Relaxed structures: RhTa on amorphous HfO2

The learned potential PET-MAD made the oxide and the electrode by melting and quenching. DFT then relaxed the atoms toward forces of 0.1 eV/Å.

A periodic stack of oxide and electrode (Hf42O84Rh38Ta38), relaxed in r2SCAN:
202
Lattice="10.5 0 0 0 10.5 0 0 0 26.2839" pbc="T T T"
Hf 5.901 4.135 0.175
Hf 0.897 1.458 0.335
Hf 2.041 4.851 0.315
Hf 7.521 1.164 0.386
O 7.684 5.309 0.532
Hf 10.329 8.561 0.773
O 9.314 2.293 0.891
O 8.821 10.059 1.113
O 6.055 2.453 1.291
O 10.402 4.907 1.336
O 1.07 10.114 1.283
O 6.329 10.36 1.587
O 1.345 7.616 1.74
O 6.742 7.584 1.746
O 3.787 9.672 1.812
O 5.623 4.94 2.08
O 1.149 2.405 2.154
O 2.367 5.247 2.182
O 9.277 7.559 2.316
Hf 7.579 5.802 2.624
Hf 7.9 9.07 2.629
Hf 9.726 3.361 2.781
O 7.709 3.723 2.949
Hf 2.164 9.146 2.904
O 4.001 1.676 2.979
Hf 0.742 6.066 3.024
Hf 5.527 3.234 3.216
Hf 5.14 0.008 3.26
O 9.365 5.334 3.698
O 1.532 0.296 3.816
Hf 2.262 2.424 3.831
O 6.433 1.502 3.89
O 0.915 4.051 4.121
O 9.331 1.969 4.153
O 6.579 9.363 4.231
O 9.146 9.66 4.152
O 1.291 7.651 4.314
O 3.799 9.274 4.319
O 7.176 6.564 4.391
O 3.828 3.634 4.502
Hf 10.435 0.503 5.059
O 6.286 3.901 5.176
Hf 7.534 2.248 5.433
O 4.476 6.374 5.387
O 1.303 2.013 5.659
Hf 8.453 5.794 5.686
Hf 4.365 8.22 5.948
Hf 7.887 9.332 5.888
O 9.002 7.707 6.048
Hf 4.606 4.63 6.128
O 0.064 5.748 6.077
O 8.949 3.691 6.152
O 8.631 0.662 6.266
Hf 0.645 7.696 6.299
Hf 0.675 3.818 6.375
O 6.042 1.262 6.533
O 0.284 9.645 6.453
O 2.553 4.529 6.72
O 2.557 7.993 6.842
O 6.176 8.682 6.754
Rh 4.056 0.308 7.708
Ta 8.372 3.68 8.126
Rh 7.431 6.088 8.273
Ta 6.293 1.686 8.382
Rh 10.29 5.717 8.404
Rh 0.487 9.77 8.568
Rh 8.646 0.702 8.656
Ta 2.644 4.787 8.691
Ta 2.894 8.764 8.698
Ta 5.786 8.832 8.733
Ta 1.975 1.328 8.943
Rh 4.459 6.558 8.958
Rh 0.172 3.045 9.182
Rh 4.087 2.752 9.3
Rh 8.338 8.442 9.328
Ta 5.909 4.467 9.376
Ta 0.179 7.627 10.002
Rh 4.646 0.194 10.286
Rh 8.069 2.659 10.496
Ta 8.881 5.249 10.599
Ta 10.133 0.791 10.745
Rh 1.14 5.024 10.702
Rh 6.425 6.955 10.755
Rh 2.529 7.334 10.812
Ta 7.346 10.366 10.781
Rh 2.024 10.095 10.962
Rh 2.317 2.353 11.289
Ta 4.028 5.154 11.402
Ta 5.613 2.275 11.503
Ta 4.614 8.492 11.718
Rh 6.594 4.475 11.98
Ta 8.396 7.79 11.985
Rh 10.234 3.216 12.063
Rh 0.364 8.575 12.352
Ta 0.132 6.092 12.934
Ta 3.643 0.877 13.023
Rh 8.903 10.15 13.054
Rh 6.136 10.458 13.055
Rh 1.967 4.4 13.18
Ta 0.766 1.1 13.333
Ta 8.202 2.168 13.27
Rh 4.392 3.506 13.425
Rh 2.524 9.215 13.45
Rh 8.557 4.987 13.455
Ta 5.95 6.507 13.488
Ta 3.095 6.683 13.568
Rh 7.929 7.825 14.563
Rh 10.359 3.42 14.761
Ta 4.812 9.036 14.808
Rh 6.404 4.109 14.908
Ta 0.095 8.564 15.018
Rh 2.574 2.622 15.08
Ta 5.236 1.58 15.361
Ta 7.486 10.243 15.354
Rh 9.967 0.615 15.471
Ta 2.511 0.142 15.724
Rh 4.611 6.225 15.711
Ta 1.449 5.376 15.778
Ta 9.249 5.934 15.767
Rh 2.495 7.917 15.871
Ta 8.274 2.945 16.165
Ta 3.997 4.028 16.698
Rh 6.19 8.119 16.88
Ta 6.785 5.587 17.042
Rh 0.759 2.265 17.121
Ta 8.748 8.392 17.38
Rh 8.085 0.789 17.559
Rh 5.893 2.545 17.588
Ta 5.454 10.319 17.76
Ta 9.927 4.215 17.921
Ta 0.685 7.322 17.854
Ta 0.134 10.447 17.919
Rh 2.541 9.528 18.015
Ta 3.091 1.806 18.065
Ta 3.555 6.853 18.059
Rh 2.045 4.701 18.213
O 6.73 5.678 18.991
O 8.429 8.317 19.413
O 0.074 6.853 19.739
O 6.086 10.083 19.743
O 9.141 4.276 19.819
Hf 6.573 7.573 19.792
O 4.479 7.311 19.869
O 3.036 1.868 20.136
O 10.228 10.336 20.088
O 6.949 2.048 20.207
Hf 8.027 0.341 20.278
Hf 7.006 4.113 20.305
Hf 1.971 0.053 20.438
Hf 0.366 5.056 20.667
O 5.008 3.632 20.818
Hf 5.032 1.284 20.868
Hf 10.033 8.43 20.87
O 1.644 8.601 20.985
O 3.802 10.018 21.088
O 6.883 6.194 21.342
Hf 3.087 3.607 21.418
O 2.301 5.547 21.465
Hf 3.59 8.02 21.538
O 7.836 9.222 21.617
O 0.864 3.248 21.656
O 8.864 1.351 22.045
O 7.378 3.866 22.282
O 1.363 0.441 22.382
O 10.439 6.168 22.397
O 6.281 0.874 22.462
O 3.86 1.987 22.548
Hf 0.019 1.883 22.889
O 4.533 6.351 22.883
O 10.122 8.72 22.905
O 4.983 8.789 22.939
Hf 6.473 5.532 23.222
O 2.42 7.741 23.237
Hf 6.79 9.564 23.341
O 2.694 3.987 23.532
Hf 1.79 5.775 23.485
Hf 7.382 2.308 23.605
O 7.392 7.639 23.838
Hf 1.301 9.518 23.912
O 9.366 2.946 24.096
O 5.645 3.669 24.12
Hf 9.484 7.101 24.089
O 8.239 5.412 24.352
Hf 3.91 2.576 24.508
Hf 4.17 7.539 24.535
O 7.715 0.394 24.721
O 0.385 0.653 24.748
O 0.258 5.572 24.918
O 3.092 9.328 25.033
O 5.345 1.224 25.244
O 0.527 8.22 25.197
O 5.569 6.054 25.269
O 2.773 6.25 25.309
O 7.483 2.991 25.6
O 5.579 8.763 25.575
Hf 9.352 4.186 25.746
O 0.944 3.314 25.811
O 2.846 1.319 25.915
O 8.846 7.66 25.955
Hf 6.954 7.26 26.081
O 3.831 3.874 26.197
Hf 4.283 10.351 26.248

A periodic stack of oxide and electrode (Hf42O84Rh38Ta38), relaxed in r2SCAN:
202
Lattice="10.5 0 0 0 10.5 0 0 0 26.7302" pbc="T T T"
Hf 2.661 8.061 0.047
Hf 2.848 2.584 0.149
O 4.08 4.182 0.137
O 8.534 4.029 0.336
Hf 6.324 3.483 0.562
O 9.832 6.243 0.639
Hf 5.277 0.272 0.812
O 4.245 6.998 0.769
Hf 6.215 6.974 0.855
O 1.079 8.979 0.937
O 6.562 9.092 1.01
O 1.847 6.467 1.189
Hf 0.011 4.311 1.299
O 9.161 8.908 1.324
O 3.739 9.486 1.254
O 1.857 1.251 1.355
O 4.766 2.186 1.512
Hf 10.46 0.194 1.627
Hf 3.451 5.349 1.841
O 2.036 3.753 1.92
O 5.689 5.105 1.972
O 10.111 2.431 2.097
Hf 0.131 7.488 2.061
O 7.491 6.934 2.387
O 7.027 2.912 2.522
O 8.582 0.354 2.677
O 5.669 0.172 2.849
Hf 7.577 9.051 2.925
O 0.198 5.6 3.047
Hf 1.911 2.09 3.293
Hf 3.812 9.417 3.295
O 2.155 8.182 3.365
O 0.837 0.231 3.512
Hf 5.381 2.152 3.588
Hf 7.006 5.189 3.626
O 5.359 8.215 3.643
Hf 8.735 2.141 3.7
O 3.5 5.838 3.741
O 9.454 8.256 3.844
O 3.559 3.176 3.886
O 3.488 0.777 4.15
O 8.682 4.185 4.071
O 0.522 2.85 4.493
O 5.725 4.093 4.676
O 6.921 1.635 4.859
Hf 0.104 4.749 4.875
O 7.089 6.615 4.994
O 7.296 9.22 4.977
Hf 2.509 7.199 5.108
O 9.323 0.955 5.254
Hf 0.249 9.914 5.289
Hf 3.907 4.465 5.506
O 3.646 8.973 5.474
O 1.925 5.243 5.596
O 0.78 7.988 5.727
Hf 5.616 8.039 5.723
Hf 8.816 7.53 5.802
O 4.335 6.47 6.069
Hf 7.689 0.277 6.25
O 9.584 5.779 6.186
O 1.451 0.536 6.402
Hf 3.55 0.527 6.432
O 3.736 2.608 6.569
O 9.255 9.36 6.613
O 5.586 10.315 6.698
O 7.145 7.74 7.185
Rh 10.411 3.72 7.84
Ta 0.97 1.399 8.299
Rh 4.632 5.559 8.401
Ta 3.302 3.125 8.572
Ta 5.689 10.165 8.768
Rh 3.133 0.26 8.942
Ta 6.885 6.872 8.891
Rh 8.184 10.382 9.029
Ta 8.551 2.348 9.058
Rh 8.491 4.956 9.249
Rh 4.107 8.163 9.201
Rh 9.793 8.257 9.332
Rh 2.235 5.727 9.745
Ta 6.01 3.987 9.851
Ta 0.756 3.805 10.118
Ta 1.501 9.185 10.089
Rh 4.904 1.71 10.247
Rh 10.166 1.216 10.609
Rh 6.754 8.561 10.768
Ta 9.851 6.383 10.943
Ta 4.525 6.325 10.95
Ta 7.086 0.935 11.159
Ta 2.314 1.588 11.156
Ta 4.277 9.522 11.37
Rh 3.522 3.907 11.474
Rh 7.161 5.751 11.482
Ta 9.374 9.361 11.626
Ta 8.633 3.487 11.76
Rh 2.272 7.64 11.8
Rh 1.109 5.128 12.397
Rh 0.426 2.613 12.812
Rh 8.363 7.574 12.908
Ta 5.596 4.17 13.002
Ta 1.41 10.254 12.979
Rh 9.059 0.937 13.134
Ta 4.481 1.113 13.105
Rh 5.748 7.093 13.213
Ta 6.598 9.645 13.339
Ta 3.292 5.936 13.534
Rh 9.188 5.257 13.626
Rh 6.874 2.147 13.669
Ta 0.527 7.383 13.739
Ta 2.67 2.906 13.943
Ta 3.566 8.717 14.119
Rh 9.433 9.349 14.654
Rh 6.661 5.179 15.132
Ta 0.235 1.274 15.237
Ta 8.708 3.477 15.168
Rh 0.917 4.454 15.194
Ta 7.418 7.824 15.406
Ta 2.934 0.586 15.511
Rh 3.922 4.656 15.587
Ta 7.824 0.614 15.692
Rh 5.364 9.937 15.704
Rh 4.825 7.191 15.808
Rh 1.251 9.17 15.831
Ta 5.345 2.391 15.862
Rh 10.07 6.976 16.072
Ta 2.152 6.536 16.301
Ta 2.404 3.107 16.987
Rh 10.407 2.646 17.396
Rh 7.723 3.596 17.438
Ta 3.575 8.8 17.376
Ta 9.241 9.255 17.387
Ta 5.555 5.323 17.528
Rh 7.885 6.321 17.52
Rh 3.88 0.946 17.781
Rh 6.592 0.743 17.852
Ta 10.159 5.183 17.85
Ta 6.59 8.605 18.018
Ta 1.238 0.237 18.315
Rh 2.982 5.132 18.33
Rh 1.367 8.088 18.407
Rh 5.149 3.151 18.46
Ta 8.62 1.561 18.865
O 10.33 5.881 19.641
Rh 9.864 10.007 19.773
O 2.16 1.078 19.897
O 6.777 8.126 19.904
Hf 1.177 2.949 20.23
Hf 8.601 7.095 20.232
O 4.982 0.014 20.326
O 2.203 4.726 20.293
O 7.756 2.185 20.471
O 4.704 2.935 20.896
Hf 6.616 3.843 20.938
O 7.925 5.406 21.065
Hf 1.347 6.628 21.066
O 10.003 3.282 21.155
Hf 6.455 9.632 21.26
Hf 3.716 1.1 21.359
O 2.329 2.605 21.918
O 3.307 6.49 21.888
O 9.911 6.797 21.937
O 9.897 0.06 21.952
Hf 3.447 4.38 21.973
Hf 8.801 1.729 22.242
O 8.017 8.407 22.191
O 6.968 0.686 22.434
O 5.445 4.813 22.368
O 3.135 10 22.539
Hf 9.378 4.777 22.629
O 1.196 5.051 22.632
O 1.465 8.056 22.59
O 5.416 8.59 22.575
O 7.692 3.448 22.683
Hf 10.114 8.863 22.896
Hf 3.474 8.014 23.26
O 4.548 1.389 23.384
O 10.076 2.923 23.577
Hf 6.921 7.913 23.916
O 3.484 4.462 24.044
O 7.528 5.89 23.96
O 0.824 10.414 24.145
O 8.46 1.122 24.331
Hf 2.952 0.456 24.355
Hf 6.378 1.227 24.41
Hf 5.512 4.968 24.369
O 5.074 6.949 24.418
O 10.002 5.43 24.533
Hf 1.562 5.077 24.631
O 9.006 8.762 24.596
Hf 10.427 1.488 24.898
O 6.463 9.693 24.944
O 1.919 2.041 25.141
O 2.23 6.84 25.077
O 3.284 9.13 25.097
O 6.132 3.131 25.203
Hf 8.549 5.707 25.868
O 4.103 1.077 26.026
O 7.552 7.532 26.093
Hf 8.146 9.665 26.244
O 1.054 3.979 26.34
O 6.475 5.345 26.322
O 9.704 0.568 26.554
O 6.898 1.058 26.604

A periodic stack of oxide and electrode (Hf42O84Rh38Ta38), relaxed in r2SCAN:
202
Lattice="10.5 0 0 0 10.5 0 0 0 26.5958" pbc="T T T"
Hf 0.913 0.625 0.235
O 9.231 7.517 0.294
O 7.34 9.326 0.275
Hf 4.778 6.037 0.434
O 3.124 7.645 0.367
Hf 7.355 3.857 0.485
O 6.923 5.857 0.586
Hf 0.956 7.454 0.666
Hf 3.712 3.133 0.869
O 6.095 1.716 0.957
O 1.804 3.289 1.52
Hf 7.54 7.66 1.508
O 0.889 5.638 1.639
O 5.479 7.631 1.62
Hf 4.158 9.178 1.639
O 2.325 9.958 1.567
O 4.246 5.028 2.068
O 0.417 0.747 2.164
O 7.163 3.594 2.427
O 0.3 8.145 2.501
O 9.661 3.51 2.717
O 4.265 2.653 2.796
O 5.072 10.421 2.939
Hf 6.13 1.821 2.988
O 8.066 6.246 3.143
O 8.219 8.702 3.118
O 7.974 0.964 3.235
Hf 0.963 4.37 3.193
Hf 1.299 9.705 3.392
Hf 9.863 1.682 3.583
O 3.328 8.502 3.586
Hf 4.401 4.452 3.987
Hf 8.231 4.414 4.06
Hf 9.626 7.393 4.09
O 2.502 5.282 4.243
O 1.193 2.565 4.3
O 10.134 5.45 4.384
O 10.09 10.308 4.437
O 6.186 3.523 4.62
O 2.522 0.258 4.741
Hf 7.795 9.958 4.651
O 1.024 7.983 4.872
Hf 4.471 10.004 4.949
O 6.072 0.904 4.997
O 4.888 6.196 4.951
Hf 2.79 7.145 4.997
O 6.133 8.811 5.125
O 8.974 2.726 5.159
O 3.753 3.164 5.506
O 8.538 8.112 5.724
Hf 2.268 1.903 5.939
O 7.636 5.38 5.918
Hf 6.412 6.984 6.05
O 3.758 8.469 6.225
Hf 5.562 2.455 6.341
O 8.399 0.106 6.49
O 4.161 0.849 6.673
O 0.672 2.805 6.857
Hf 9.261 1.892 7.05
O 7.424 2.835 7.245
Ta 9.141 9.039 7.585
Rh 1.028 8.586 7.799
Ta 7.993 4.854 7.87
Rh 9.993 6.296 8.062
Ta 3.699 7.892 8.122
Rh 5.208 3.837 8.543
Ta 0.814 3.877 8.513
Rh 5.753 6.589 8.577
Rh 0.438 0.46 8.665
Ta 4.402 0.823 8.722
Rh 1.832 6.388 9.144
Ta 6.943 2.135 9.325
Rh 2.873 2.672 9.517
Rh 8.134 7.497 9.636
Ta 6.098 9.175 9.644
Rh 2.773 9.809 9.55
Rh 9.413 2.685 9.721
Rh 8.514 10.254 9.772
Ta 3.688 5.06 10.063
Ta 0.229 8.607 10.219
Rh 7.158 4.882 10.266
Ta 9.708 5.531 10.487
Rh 3.784 7.622 10.71
Ta 1.131 1.153 10.986
Rh 1.037 3.88 11.148
Rh 6.407 0.751 11.288
Rh 5.314 3.24 11.345
Ta 5.952 6.798 11.565
Rh 3.747 1.05 11.705
Rh 9.017 1.137 12.028
Ta 7.914 9.015 12.016
Ta 1.886 6.252 12.057
Rh 2.066 9.246 12.108
Ta 7.773 3.332 12.305
Ta 4.964 9.383 12.466
Ta 3.095 3.459 12.629
Ta 8.3 6.113 12.7
Rh 10.407 7.567 12.837
Ta 10.44 10.093 13.333
Rh 0.73 2.131 13.431
Ta 10.305 4.41 13.5
Rh 3.932 7.14 13.471
Rh 5.575 4.966 13.61
Rh 7.035 0.039 13.93
Ta 5.495 2.173 13.937
Ta 2.785 0.494 13.98
Ta 6.806 7.591 14.381
Ta 1.985 8.239 14.698
Ta 8.792 1.853 14.794
Ta 2.594 5.222 14.839
Ta 7.669 4.545 15.138
Rh 4.792 9.254 15.091
Ta 10.022 6.553 15.272
Rh 9.082 9.13 15.273
Rh 2.638 2.62 15.372
Rh 0.629 0.572 15.697
Ta 0.266 3.715 16.146
Rh 4.902 4.041 16.172
Ta 4.684 6.754 16.307
Rh 6.775 1.93 16.374
Ta 6.889 9.87 16.512
Ta 4.292 1.08 16.563
Rh 1.838 6.539 16.792
Rh 7.642 7.005 16.845
Rh 2.728 9.342 16.854
Ta 0.278 8.698 17.22
Ta 9.247 0.837 17.631
Rh 8.568 3.405 17.617
Ta 2.861 4.268 17.795
Ta 9.623 5.882 17.836
Ta 1.654 1.026 18.021
Ta 6.533 4.8 18.04
Rh 5.654 7.213 18.531
Rh 8.373 9.157 18.477
Rh 4.437 2.419 18.559
Rh 0.537 3.397 18.602
O 0.51 7.203 18.845
O 3.024 5.376 19.506
O 1.609 0.546 19.894
O 6.452 4.305 20.006
Hf 0.608 9.099 20.208
O 9.07 8.178 20.316
Hf 1.181 5.716 20.375
O 4.716 7.499 20.524
Hf 4.743 5.359 20.683
O 7.764 1.671 20.81
O 1.153 3.564 20.765
Hf 5.686 1.79 20.899
Hf 2.54 2.097 20.91
O 4.144 3.368 20.927
O 5.991 10.245 20.884
O 9.759 5.133 21.047
Hf 8.066 9.909 21.044
Hf 8.085 3.781 21.285
O 0.657 7.427 21.516
O 2.332 9.228 21.537
Hf 4.362 9.208 21.531
O 10.115 10.015 21.679
O 4.03 0.963 22.006
O 7.433 5.765 22.007
Hf 9.134 7.007 22.061
O 2.066 5.356 22.23
O 7.496 8.328 22.287
O 6.445 3.121 22.389
O 4.723 5.731 22.667
O 1.777 2.176 22.829
Hf 0.512 3.965 22.753
O 9.286 2.863 22.912
O 4.945 8.596 23.326
Hf 1.038 9.093 23.253
Hf 6.341 6.895 23.429
O 9.742 5.501 23.505
O 9.876 8.064 23.851
O 3.985 3.575 24.023
Hf 3.054 5.481 24.016
Hf 3.271 1.605 24.138
O 2.294 7.511 24.075
O 0.014 0.112 24.211
O 2.679 10.111 24.23
Hf 5.97 3.417 24.285
O 7.85 0.084 24.49
O 1.463 4.244 24.468
O 7.094 5.073 24.543
O 5.259 1.397 24.58
Hf 9.3 1.627 24.642
O 7.619 7.567 24.832
O 4.728 6.67 25.04
Hf 3.732 8.549 25.012
Hf 8.96 6.062 25.238
O 7.497 2.471 25.469
Hf 9.057 9.195 25.481
O 0.288 2.395 25.845
O 0.529 6.209 25.777
Hf 6.466 0.478 25.992
O 2.861 1.727 26.179
O 0.669 9.176 26.193
O 3.025 4.87 26.325
O 5.383 3.99 26.406
O 4.736 9.801 26.361
O 9.374 0.5 26.504
Hf 0.902 4.302 26.469
O 9.206 4.44 26.461

A periodic stack of oxide and electrode (Hf42O84Rh38Ta38), relaxed in r2SCAN:
202
Lattice="10.5 0 0 0 10.5 0 0 0 26.6729" pbc="T T T"
Hf 3.21 8.763 0.094
Hf 8.2 9.099 0.209
Hf 5.478 6.313 0.406
O 9.755 7.66 0.638
O 1.957 10.396 0.673
O 1.483 5.049 1.062
O 1.73 7.634 1.225
O 6.707 8.006 1.181
O 4.429 10.035 1.174
O 6.923 0.227 1.311
O 6.804 4.955 1.336
O 2.019 2.459 1.417
O 4.614 2.079 1.509
O 9.385 4.61 1.527
O 4.108 4.822 1.545
O 4.149 7.419 1.527
O 10.025 1.942 1.66
O 9.262 9.742 1.957
Hf 2.886 0.698 2.338
Hf 0.481 3.623 2.384
Hf 2.737 6.194 2.399
Hf 0.05 8.264 2.536
Hf 8.409 1.018 2.639
Hf 5.884 9.351 2.64
Hf 5.447 3.545 2.653
O 7.336 2.873 2.834
O 1.482 9.741 3.049
Hf 8.113 5.081 3.194
O 8.743 7.021 3.29
O 0.913 6.534 3.386
O 2.154 4.332 3.612
O 4.353 10.389 3.645
O 5.992 5.323 3.691
O 7.227 10.364 3.862
O 9.743 3.997 3.975
O 1.949 1.545 4.075
O 9.534 0.883 4.34
O 3.308 6.645 4.285
O 5.572 8.134 4.306
O 4.695 3.025 4.447
O 10.33 8.643 4.647
Hf 0.898 10.348 4.954
Hf 2.739 2.991 5.174
Hf 1.545 5.721 5.165
Hf 5.053 6.262 5.21
O 8.076 5.417 5.255
Hf 8.898 7.35 5.305
Hf 4.56 9.617 5.559
O 2.622 9.786 5.745
Hf 8.18 0.325 5.817
O 0.964 3.781 5.89
O 6.01 0.544 6.03
O 7.913 2.529 6.126
O 10.336 6.163 6.09
O 7.966 8.865 6.096
Hf 9.371 4.095 6.208
O 3.307 5.005 6.15
Hf 5.825 2.571 6.436
O 5.833 4.725 6.512
O 3.69 1.99 6.618
O 4.718 7.794 6.634
O 10.248 0.241 6.721
Ta 2.851 5.287 8.103
Rh 0.644 6.063 8.123
Rh 7.661 8.069 8.222
Rh 6.417 0.13 8.294
Ta 6.373 4.934 8.382
Ta 5.289 8.135 8.478
Ta 0.049 0.672 8.625
Ta 3.339 1.773 8.568
Rh 8.794 5.066 8.936
Ta 8.221 2.287 9.146
Rh 5.572 2.584 9.184
Rh 3.581 9.883 9.39
Ta 0.477 3.521 9.47
Ta 2.076 7.915 9.518
Rh 9.946 7.95 9.565
Rh 4.572 6.069 9.733
Rh 3.018 3.869 10.095
Ta 8.431 10.004 10.089
Ta 7.493 6.892 10.519
Ta 5.755 0.124 10.721
Rh 2.035 1.331 10.663
Rh 6.485 4.274 10.951
Ta 0.387 6.072 11.029
Rh 0.524 9.742 11.124
Rh 10.065 1.823 11.233
Rh 5.185 8.116 11.27
Ta 8.912 4.109 11.607
Rh 7.443 1.605 11.77
Ta 4.17 2.211 11.763
Rh 2.711 6.884 11.754
Ta 3.088 9.642 12.054
Ta 4.345 5.083 12.318
Rh 9.044 8.015 12.275
Ta 1.416 3.853 12.504
Rh 6.785 6.309 12.938
Ta 6.895 9.269 13.004
Ta 9.452 0.044 13.131
Rh 1.038 8.286 13.28
Ta 6.234 3.181 13.426
Ta 1.606 1.185 13.474
Rh 4.541 0.593 13.738
Ta 9.738 5.784 13.669
Rh 9.523 2.801 13.78
Ta 4.628 7.825 13.848
Ta 3.528 3.249 14.423
Rh 7.252 1.052 14.54
Ta 2.244 6.074 14.466
Rh 7.691 4.639 14.902
Rh 5.125 5.346 14.876
Ta 2.449 9.197 15.099
Ta 7.226 7.281 15.319
Rh 0.131 0.845 15.482
Rh 10.298 7.436 15.527
Rh 8.562 9.44 15.479
Ta 0.948 3.36 15.578
Ta 5.516 9.803 15.803
Rh 3.022 1.173 15.981
Ta 5.661 2.29 16.206
Rh 8.732 2.652 16.328
Ta 9.567 5.199 16.605
Ta 4.365 7.344 16.611
Rh 3.441 4.898 16.808
Ta 1.586 6.955 17.142
Ta 6.406 4.904 17.184
Rh 0.369 9.48 17.207
Ta 7.926 0.481 17.352
Rh 3.109 9.267 17.649
Rh 6.707 8.413 17.727
Rh 1.143 1.437 18.025
Ta 3.337 2.76 18.048
Rh 1.108 4.485 18.012
Ta 9.141 7.84 17.985
Rh 5.412 0.504 18.089
Rh 6.994 2.771 18.621
Ta 9.715 2.929 18.658
Rh 8.323 5.31 18.687
Hf 0.807 9.398 19.733
O 10.101 7.681 19.795
Hf 4.822 8.635 19.796
O 3.445 2.883 20.089
O 1.116 1.004 20.184
O 2.815 9.336 20.19
O 4.985 0.155 20.43
O 4.819 6.528 20.636
O 9.856 2.928 20.656
O 6.703 8.463 20.747
Hf 3.039 0.867 20.798
O 6.268 3.169 20.792
Hf 3.558 4.85 20.852
O 8.443 5.479 20.854
O 9.785 10.041 20.931
O 1.734 5.461 21.034
O 7.949 1.229 21.411
Hf 10.432 6.364 21.367
Hf 6.711 6.586 21.477
Hf 8.07 3.547 21.557
Hf 5.959 1.379 21.782
Hf 10.309 1.322 21.92
Hf 8.176 9.502 21.951
O 0.826 7.888 22.261
O 1.793 0.203 22.428
O 8.609 7.524 22.364
O 3.999 1.51 22.516
O 4.274 4.491 22.682
O 6.424 10.14 22.837
O 7.089 4.934 22.899
O 1.254 2.598 23.032
O 9.971 5.361 23.116
O 9.154 2.711 23.193
O 3.696 8.753 23.184
O 6.248 7.289 23.345
O 9.201 0.1 23.393
O 6.513 2.384 23.579
Hf 1.798 8.947 23.552
Hf 2.682 1.418 24.111
Hf 8.225 6.398 24.129
Hf 5.489 4.107 24.181
Hf 5.393 8.963 24.173
Hf 0.214 3.834 24.267
Hf 8.175 1.365 24.664
O 1.307 0.095 24.85
O 1.645 4.995 25.242
O 8.195 8.02 25.186
O 4.185 2.574 25.274
O 4.028 10.413 25.294
O 6.913 5.32 25.434
O 1.764 7.893 25.357
O 6.721 10.348 25.422
O 1.613 2.525 25.564
O 9.52 2.785 25.648
O 9.503 5.436 25.584
O 4.414 5.079 25.737
O 4.818 7.85 25.801
O 9.253 0.264 26.119
O 6.955 2.503 26.212
Hf 0.666 6.508 26.403
Hf 5.419 1.016 26.549
Hf 2.926 3.882 26.514
Hf 0.529 1.115 26.607
Hf 8.161 4.148 26.637
